Relaxed structures from a DFT study of an O vacancy near the interface of amorphous La2O3 on amorphous HfO2

They can include metastable forms and reference structures, such as a clean host or a free molecule. Learned potentials proposed many of the starting structures, and made any amorphous part.

A reaction's end (HHf40La36O133, charge +1), relaxed in r2SCAN:
210
Lattice="11 0 0 0 11 0 0 0 24.8596" pbc="T T T"
La 1.988 9.168 0.091
La 1.229 4.706 0.301
O 4.443 6.158 0.298
Hf 9.683 7.12 0.346
O 8.291 2.17 0.364
O 0.605 7.357 0.858
La 7.623 10.548 0.912
O 0.725 10.825 0.886
La 4.38 1.946 1.098
O 0.335 3.03 1.507
La 7.596 4.364 1.456
O 8.888 8.522 1.458
O 5.922 8.566 1.587
O 9.524 5.629 1.72
O 2.906 8.55 2.066
O 6.017 0.598 2.258
O 3.743 3.804 2.375
La 4.051 6.015 2.836
La 0.771 0.801 2.975
O 6.389 5.72 3.057
O 3.257 0.84 3.151
La 4.571 9.789 3.228
La 0.796 7.977 3.315
O 9.498 0.149 3.414
La 7.705 7.718 3.423
O 8.167 3.474 3.534
La 10.609 4.285 3.669
O 1.595 5.889 3.776
La 7.568 1.236 4.001
La 3.46 2.791 4.532
O 9.744 7.843 4.479
O 6.621 9.432 4.526
O 1.114 10.026 4.494
O 0.977 2.593 4.558
O 3.896 8.217 5.008
O 4.288 4.944 5.055
O 5.771 2.252 5.278
La 6.621 4.516 5.269
La 9.886 10.087 5.665
O 7.326 6.669 5.83
O 10.002 4.379 5.867
O 8.504 0.932 6.193
La 2.694 10.531 6.233
La 2.611 6.421 6.295
O 0.677 7.661 6.527
La 9.604 6.568 6.633
La 5.686 8.245 6.559
O 2.83 1.962 6.788
La 0.454 2.663 6.909
O 5.126 10.483 7.186
O 0.581 10.927 7.196
La 6.609 1.24 7.415
O 1.671 4.581 7.639
O 9.13 8.836 7.65
O 3.053 8.824 7.838
O 6.448 3.581 7.892
O 4.336 5.906 7.869
La 3.957 3.561 8.19
La 0.672 8.905 8.484
O 9.578 5.959 8.975
O 5.91 8.093 9.155
O 0.337 2.506 9.377
La 4.383 10.003 9.444
La 7.641 4.806 9.535
O 7.413 0.204 9.573
O 4.492 1.441 9.602
La 8.056 8.912 9.672
La 0.642 5.033 9.878
La 4.043 6.599 10.005
O 1.752 7.125 9.966
O 2.086 10.407 10.042
La 9.738 0.923 10.23
O 2.892 4.064 10.325
O 10.246 9.547 10.415
La 2.188 1.582 10.515
O 8.567 3.02 10.531
O 5.815 4.19 11.093
La 6.326 1.829 11.224
O 3.904 8.539 11.569
La 1.298 8.806 11.668
O 8.028 5.649 11.9
O 0.196 1.313 12.192
O 8.45 1.03 12.289
O 10.835 7.05 12.313
O 7.548 9.376 12.276
O 0.941 4.633 12.405
O 4.341 5.866 12.408
La 9.503 3.307 12.826
La 3.095 3.872 12.792
Hf 6.323 5.115 12.841
La 8.708 7.55 13.068
O 7.15 3.244 13.31
Hf 4.228 7.685 13.342
O 5.941 0.735 13.55
O 1.934 10.374 13.546
O 6.243 7.145 13.633
O 2.206 7.564 13.638
Hf 7.883 10.754 13.618
Hf 0.764 6.168 13.827
Hf 3.926 0.375 14.028
Hf 0.278 0.679 14.114
H 2.01 9.613 14.15
O 9.785 9.954 14.127
O 5.261 4.377 14.507
O 4.416 9.425 14.451
O 1.481 2.227 14.584
O 9.733 1.79 14.662
O 10.59 4.566 14.687
O 7.92 5.825 14.85
O 2.393 5.021 14.854
O 4.217 2.028 15
Hf 6.307 2.43 14.972
O 10.334 7.271 14.981
O 7.633 8.967 15.391
O 4.485 7.046 15.483
O 7.551 0.759 15.6
Hf 6.578 7.108 15.741
Hf 1.128 3.658 15.899
O 2.785 10.876 15.955
O 8.034 3.339 16.076
Hf 4.134 4.883 16.128
Hf 9.725 8.938 16.051
Hf 9.407 5.418 16.165
O 0.005 10.998 16.175
O 5.175 0.082 16.494
Hf 3.982 9.094 16.453
Hf 9.299 1.464 16.713
O 2.895 3.422 16.848
O 5.434 3.025 16.868
O 0.415 5.671 16.854
O 8.706 7.193 17.027
Hf 6.851 10.269 17.055
Hf 3.776 1.535 17.183
O 10.705 2.94 17.161
O 5.944 5.571 17.206
O 2.244 8.37 17.158
O 5.798 8.453 17.228
O 8.842 10.424 17.413
Hf 1.461 10.338 17.549
O 3.356 6.039 17.629
O 10.863 8.924 17.725
Hf 7.086 3.682 17.875
O 1.868 1.365 18.044
O 8.763 4.878 18.057
O 7.855 1.804 18.186
Hf 1.431 6.585 18.287
O 3.518 10.279 18.285
O 10.114 1.053 19.016
O 1.437 4.518 18.999
Hf 4.838 6.255 18.975
O 6.276 10.32 18.995
O 4.622 1.685 19.139
Hf 0.599 2.639 19.152
Hf 8.897 6.516 19.198
O 8.488 8.501 19.218
Hf 9.867 10.006 19.314
O 6.854 6.507 19.632
O 10.869 6.942 19.639
O 0.938 10.311 19.566
O 4.474 4.546 19.821
O 7.055 3.426 19.874
Hf 4.493 10.784 19.956
O 2.742 6.635 20.083
O 4.793 7.951 20.085
Hf 6.699 8.616 20.154
Hf 8.448 1.854 20.34
O 9.965 3.273 20.302
O 1.742 2.606 20.827
Hf 5.274 2.836 20.794
Hf 2.446 4.677 20.825
O 8.526 10.764 20.777
O 10.355 9.097 21.235
O 3.176 9.652 21.176
O 9.076 5.847 21.279
O 5.773 9.954 21.414
O 0.657 5.203 21.496
Hf 1.239 9.935 21.475
O 6.727 1.668 21.627
O 4.144 1.057 21.659
O 7.589 7.937 21.802
Hf 10.832 7.018 21.938
Hf 3.628 7.639 21.853
O 3.745 3.503 22.021
Hf 10.123 4.03 22.267
O 6.135 4.228 22.304
O 9.102 2.188 22.403
O 1.553 8.109 22.428
Hf 7.372 5.934 22.502
Hf 8.591 9.565 22.532
O 2.998 5.838 22.596
O 1.097 0.435 22.681
O 5.397 6.676 22.685
Hf 2.498 2.007 22.809
Hf 5.013 10.701 23.13
O 0.663 3.126 23.353
O 8.412 4.385 23.425
O 9.729 8.09 23.378
Hf 7.274 2.555 23.487
Hf 4.527 4.764 23.616
O 10.619 5.742 23.654
O 4.131 8.809 23.654
O 6.719 9.427 23.84
O 9.091 10.74 23.962
O 3.373 0.569 24.124
O 6.072 0.98 24.198
O 3.09 3.382 24.368
O 7.444 6.62 24.451
La 10.496 1.436 24.573
Hf 5.709 7.742 24.656
O 5.868 3.623 24.768

A reaction's end (HHf40La36O133, charge +1), relaxed in HSE06:
210
Lattice="11 0 0 0 11 0 0 0 24.8596" pbc="T T T"
La 1.974 9.279 0.053
O 8.264 2.23 0.349
O 4.433 6.205 0.296
Hf 9.639 7.183 0.288
La 1.113 4.8 0.421
O 0.529 7.555 0.797
La 7.585 10.583 0.873
O 0.739 10.918 0.883
La 4.479 1.967 1.111
La 7.592 4.416 1.382
O 8.822 8.562 1.427
O 0.292 2.988 1.541
O 5.906 8.657 1.532
O 9.565 5.624 1.591
O 2.877 8.645 2.033
O 6.09 0.616 2.322
O 4.337 3.703 2.555
La 4.035 5.952 2.747
O 1.562 5.641 2.875
La 0.862 0.772 2.992
O 6.439 5.851 2.976
O 3.331 0.845 3.198
La 0.856 7.892 3.204
La 4.599 9.79 3.199
La 7.775 7.778 3.391
O 9.565 0.241 3.466
O 8.152 3.533 3.479
La 10.637 4.185 3.597
La 7.651 1.288 4.038
O 9.839 7.776 4.408
O 1.144 9.93 4.43
O 1.125 2.596 4.526
La 3.578 2.739 4.611
O 6.695 9.441 4.551
La 6.557 4.639 4.992
O 4.176 5.086 5.002
O 3.96 8.301 5.021
O 5.914 2.406 5.466
La 9.956 10.026 5.642
O 10.192 4.324 5.831
O 7.373 6.625 5.78
O 8.593 0.872 6.195
La 2.719 10.336 6.206
O 0.793 7.44 6.537
La 5.803 8.304 6.487
La 2.804 6.354 6.603
La 9.675 6.474 6.593
O 2.916 1.835 6.761
La 0.596 2.59 6.887
O 0.663 10.696 7.134
O 5.124 10.432 7.197
La 6.705 1.13 7.424
O 9.201 8.744 7.616
O 1.781 4.433 7.748
O 3.151 8.534 7.826
O 4.47 5.516 8.093
La 3.91 3.278 8.449
La 0.683 8.752 8.516
O 6.516 2.976 8.806
O 9.663 5.901 8.894
O 5.972 8.037 9.13
O 0.53 2.212 9.306
La 4.386 9.852 9.419
O 7.501 0.129 9.506
La 7.755 4.82 9.674
La 8.12 8.885 9.652
O 4.354 1.179 9.861
La 0.588 4.826 9.933
O 1.782 6.975 10.028
O 2.119 10.204 9.988
La 4.086 6.52 10.081
La 9.725 0.964 10.207
O 10.292 9.595 10.351
O 2.835 3.769 10.515
O 9.261 3.434 10.61
La 2.099 1.302 10.795
La 6.236 1.887 11.102
O 5.82 4.199 11.203
O 3.927 8.513 11.588
La 1.342 8.775 11.733
O 7.837 5.955 11.774
O 8.335 1.218 12.107
O 0.061 1.312 12.236
O 7.675 9.553 12.313
O 4.325 5.863 12.443
O 10.778 7.13 12.384
H 3.851 1.621 12.454
O 0.936 4.689 12.456
La 9.627 3.246 12.913
La 3.079 3.897 12.869
Hf 6.347 5.171 12.889
La 8.654 7.689 13.111
O 2.121 10.845 13.125
O 7.203 3.338 13.354
Hf 4.194 7.676 13.377
O 5.961 0.801 13.539
Hf 8.016 0.003 13.592
O 2.181 7.551 13.642
O 6.201 7.212 13.692
Hf 0.71 6.201 13.854
Hf 3.9 0.316 14.082
Hf 0.42 0.583 14.143
O 9.849 9.901 14.132
O 9.578 1.505 14.537
O 5.205 4.385 14.508
O 4.411 9.403 14.464
O 1.276 2.329 14.605
O 10.56 4.592 14.736
O 7.858 5.851 14.837
Hf 6.248 2.478 14.921
O 2.357 5.055 14.902
O 4.124 2.047 14.985
O 10.264 7.258 15.042
O 7.609 8.996 15.433
O 4.434 7.048 15.513
O 7.451 0.801 15.623
Hf 6.545 7.148 15.769
O 2.652 10.852 15.848
Hf 1.085 3.736 15.993
O 8.041 3.334 16.055
Hf 4.104 4.91 16.143
Hf 9.67 8.964 16.061
O 10.956 0.05 16.195
Hf 9.351 5.469 16.153
O 5.061 0.059 16.382
Hf 3.906 9.08 16.441
Hf 9.249 1.469 16.65
O 5.42 3.015 16.847
O 2.882 3.443 16.867
O 0.364 5.673 16.896
O 8.62 7.214 17.038
Hf 6.783 10.31 17.004
Hf 3.739 1.56 17.17
O 10.653 2.913 17.17
O 5.902 5.579 17.224
O 2.186 8.38 17.217
O 5.728 8.49 17.214
O 8.778 10.466 17.405
Hf 1.409 10.367 17.548
O 3.322 6.049 17.654
O 10.802 8.979 17.728
Hf 7.079 3.667 17.849
O 1.825 1.395 18.025
O 8.712 4.908 18.045
O 7.865 1.826 18.185
O 3.471 10.354 18.214
Hf 1.404 6.598 18.318
O 6.199 10.352 18.949
O 1.401 4.518 19.009
Hf 4.807 6.254 18.991
O 10.077 1.073 19.124
O 4.574 1.716 19.122
Hf 0.545 2.644 19.18
Hf 8.848 6.542 19.194
O 8.444 8.525 19.216
Hf 9.817 10.033 19.316
O 6.815 6.536 19.648
O 10.825 6.977 19.638
O 0.898 10.344 19.552
O 6.99 3.422 19.851
O 4.407 4.562 19.857
Hf 4.429 10.82 19.928
O 2.691 6.653 20.088
O 4.753 7.962 20.07
Hf 6.65 8.662 20.13
Hf 8.412 1.881 20.342
O 9.917 3.32 20.309
Hf 5.224 2.861 20.801
Hf 2.404 4.691 20.84
O 8.436 10.776 20.764
O 1.689 2.634 20.857
O 3.117 9.67 21.111
O 10.32 9.158 21.226
O 9.04 5.895 21.273
O 5.7 9.993 21.374
O 0.614 5.234 21.493
Hf 1.2 9.984 21.465
O 4.095 1.085 21.638
O 6.676 1.697 21.644
Hf 3.584 7.681 21.832
O 7.529 7.987 21.781
Hf 10.8 7.053 21.918
O 3.696 3.515 22.066
Hf 10.1 4.064 22.275
O 6.084 4.272 22.279
O 9.065 2.224 22.395
O 1.515 8.165 22.414
Hf 7.323 5.978 22.468
Hf 8.544 9.608 22.516
O 2.976 5.875 22.573
O 1.095 0.453 22.716
O 5.354 6.726 22.683
Hf 2.442 2.062 22.869
Hf 4.993 10.77 23.1
O 9.665 8.109 23.322
O 0.621 3.149 23.382
O 8.37 4.432 23.399
Hf 7.25 2.605 23.466
Hf 4.472 4.8 23.622
O 10.597 5.796 23.646
O 4.103 8.878 23.619
O 6.69 9.486 23.8
O 9.082 10.762 23.955
O 3.38 0.636 24.126
O 6.061 1.014 24.215
O 7.403 6.666 24.42
O 3.053 3.473 24.464
La 10.461 1.475 24.599
Hf 5.679 7.797 24.616
O 5.859 3.666 24.73

A reaction's end (HHf40La36O133, charge +1), relaxed in HSE06:
210
Lattice="11 0 0 0 11 0 0 0 24.8596" pbc="T T T"
La 1.974 9.248 0.064
O 8.256 2.212 0.342
O 4.396 6.195 0.263
Hf 9.631 7.154 0.283
La 1.095 4.771 0.436
O 0.517 7.532 0.791
La 7.578 10.559 0.881
O 0.736 10.887 0.88
La 4.462 1.951 1.097
La 7.569 4.402 1.385
O 8.806 8.522 1.421
O 0.292 2.956 1.534
O 9.57 5.57 1.55
O 5.885 8.642 1.526
O 2.874 8.606 2.037
O 6.073 0.605 2.307
O 4.274 3.706 2.504
La 4.018 5.954 2.733
O 1.536 5.638 2.894
La 0.839 0.765 2.986
O 6.421 5.837 2.972
O 3.315 0.839 3.168
La 0.837 7.891 3.214
La 4.582 9.782 3.205
O 9.536 0.225 3.445
La 7.75 7.775 3.407
O 8.129 3.526 3.479
La 10.614 4.172 3.602
La 7.624 1.276 4.039
O 9.823 7.781 4.402
O 1.133 9.934 4.43
O 1.096 2.587 4.515
O 6.661 9.438 4.533
La 3.554 2.743 4.58
La 6.545 4.64 5.009
O 4.168 5.075 4.972
O 3.931 8.294 5.03
O 5.885 2.409 5.444
La 9.947 10.035 5.65
O 10.178 4.337 5.822
O 7.368 6.641 5.768
O 8.558 0.863 6.181
La 2.708 10.356 6.209
O 0.778 7.485 6.526
La 5.781 8.299 6.513
La 2.784 6.381 6.553
La 9.672 6.487 6.592
O 2.898 1.849 6.721
La 0.602 2.603 6.889
O 0.652 10.729 7.14
O 5.115 10.439 7.176
La 6.68 1.158 7.434
O 9.207 8.761 7.625
O 1.782 4.462 7.697
O 3.135 8.563 7.843
O 4.473 5.604 8.023
La 3.921 3.326 8.39
La 0.679 8.775 8.526
O 6.519 3.062 8.72
O 9.681 5.896 8.874
O 5.973 8.101 9.103
O 0.569 2.283 9.324
La 4.378 9.897 9.414
O 7.53 0.18 9.51
La 8.117 8.941 9.649
O 4.356 1.255 9.7
La 7.786 4.805 9.674
La 0.588 4.824 9.923
La 4.053 6.556 10.027
O 1.762 7.019 10.031
O 2.117 10.232 10.021
La 9.77 1.014 10.233
O 10.294 9.619 10.38
O 2.907 3.953 10.457
O 9.34 3.474 10.632
La 2.167 1.311 10.834
La 6.186 1.871 11.129
O 5.897 4.166 11.23
O 3.929 8.537 11.57
La 1.352 8.767 11.744
O 7.864 5.995 11.756
O 8.394 1.254 12.13
O 0.122 1.385 12.313
O 7.705 9.585 12.316
O 4.423 5.905 12.39
O 10.809 7.092 12.392
O 0.929 4.638 12.489
La 3.162 3.978 12.777
La 9.684 3.28 12.942
Hf 6.409 5.193 12.887
La 8.703 7.709 13.076
O 2.104 10.848 13.149
Hf 4.235 7.701 13.344
O 7.273 3.373 13.393
Hf 8.06 0.023 13.588
O 6.046 0.83 13.551
O 2.229 7.493 13.618
O 6.245 7.252 13.686
Hf 3.991 0.354 13.895
Hf 0.744 6.154 13.869
O 9.947 9.919 14.107
Hf 0.423 0.526 14.162
O 4.448 9.443 14.405
O 5.208 4.377 14.475
O 9.671 1.545 14.584
O 7.867 5.844 14.793
O 4.057 2.015 14.928
H 2.331 2.202 14.927
O 1.361 2.326 14.888
Hf 6.285 2.497 14.904
O 10.649 4.566 14.869
O 2.353 5.064 14.972
O 10.28 7.248 15.025
O 7.673 9.027 15.401
O 4.469 7.087 15.492
O 7.517 0.811 15.622
Hf 6.585 7.193 15.746
O 2.67 10.854 15.867
O 8.073 3.365 16.056
Hf 4.127 4.96 16.097
Hf 9.304 5.441 16.13
Hf 9.711 8.933 16.061
O 10.963 0.001 16.224
O 5.12 0.082 16.401
Hf 1.127 3.972 16.382
Hf 3.961 9.169 16.38
Hf 9.292 1.455 16.665
O 5.477 2.958 16.802
O 3.004 3.44 16.87
O 0.319 5.801 16.986
O 8.592 7.207 17.003
Hf 6.837 10.335 17.022
Hf 3.778 1.536 17.167
O 10.644 2.9 17.223
O 5.893 5.58 17.201
O 2.259 8.436 17.203
O 5.772 8.534 17.173
O 8.836 10.419 17.42
Hf 1.445 10.387 17.543
O 3.261 6.067 17.615
O 10.88 8.856 17.731
Hf 7.083 3.639 17.847
O 1.844 1.396 18.03
O 8.707 4.898 18.041
O 7.862 1.791 18.169
O 3.505 10.387 18.214
Hf 1.389 6.864 18.295
O 1.4 4.366 18.857
Hf 4.781 6.251 18.936
O 6.223 10.348 18.959
O 10.061 1.015 19.128
O 4.603 1.722 19.121
Hf 0.526 2.553 19.219
Hf 8.844 6.512 19.204
O 8.445 8.496 19.206
Hf 9.829 9.98 19.331
O 0.907 10.307 19.549
O 6.802 6.527 19.608
O 10.813 7.002 19.668
O 7 3.403 19.846
O 4.401 4.565 19.811
Hf 4.45 10.827 19.934
O 2.625 6.666 20.022
O 4.739 7.935 20.051
Hf 6.645 8.636 20.116
Hf 8.396 1.842 20.349
O 9.897 3.274 20.311
Hf 2.383 4.67 20.739
Hf 5.228 2.865 20.795
O 8.437 10.733 20.762
O 1.674 2.611 20.87
O 3.12 9.667 21.094
O 10.328 9.148 21.248
O 9.033 5.869 21.259
O 0.603 5.19 21.424
O 5.694 9.959 21.374
Hf 1.208 9.972 21.476
O 4.103 1.083 21.635
O 6.668 1.678 21.636
Hf 3.592 7.676 21.821
O 7.522 7.96 21.763
Hf 10.814 7.024 21.91
O 3.672 3.52 22.014
Hf 10.1 4.034 22.268
O 6.075 4.267 22.256
O 9.057 2.191 22.396
O 1.521 8.151 22.415
O 2.98 5.861 22.479
Hf 7.321 5.962 22.468
Hf 8.535 9.575 22.522
O 1.093 0.447 22.711
O 5.352 6.718 22.675
Hf 2.438 2.066 22.858
Hf 4.988 10.756 23.096
O 9.639 8.051 23.304
O 0.607 3.127 23.382
O 8.37 4.413 23.386
Hf 7.245 2.586 23.469
Hf 4.453 4.794 23.586
O 10.625 5.764 23.616
O 4.095 8.861 23.604
O 6.685 9.462 23.796
O 9.086 10.718 23.964
O 3.378 0.625 24.113
O 6.063 0.992 24.208
O 3.044 3.464 24.425
O 7.386 6.638 24.422
La 10.457 1.445 24.594
Hf 5.668 7.779 24.612
O 5.847 3.658 24.703
